Relaxed crystal structures

Cu6AuGe (P-6m2), relaxed in r2SCAN:
{"group": "P-6m2", "cell": {"a": 5.254, "c": 4.263}, "sites": [["Cu", "3j", 0.5016, 0.4984, 0], ["Cu", "3k", 0.827, 0.173, 0.5], ["Au", "1a", 0, 0, 0], ["Ge", "1d", "1/3", "2/3", 0.5]]}

Pt2Cu13 (P-1), relaxed in r2SCAN:
{"group": "P-1", "cell": {"a": 5.73, "b": 5.778, "c": 6.315, "alpha": 68.23, "beta": 68.8, "gamma": 84.27}, "sites": [["Pt", "2i", 0.139, 0.4651, 0.7915], ["Cu", "1a", 0, 0, 0], ["Cu", "2i", 0.0686, 0.7422, 0.3968], ["Cu", "2i", 0.2034, 0.195, 0.2019], ["Cu", "2i", 0.2691, 0.9393, 0.5969], ["Cu", "2i", 0.3388, 0.6719, 0.9986], ["Cu", "2i", 0.397, 0.3953, 0.3955], ["Cu", "2i", 0.4717, 0.1289, 0.7989]]}

CuAuSn (F-43m), relaxed in r2SCAN:
{"group": "F-43m", "cell": {"a": 6.105}, "sites": [["Au", "4a", 0, 0, 0], ["Sn", "4b", 0.5, 0.5, 0.5], ["Cu", "4c", 0.25, 0.25, 0.25]]}
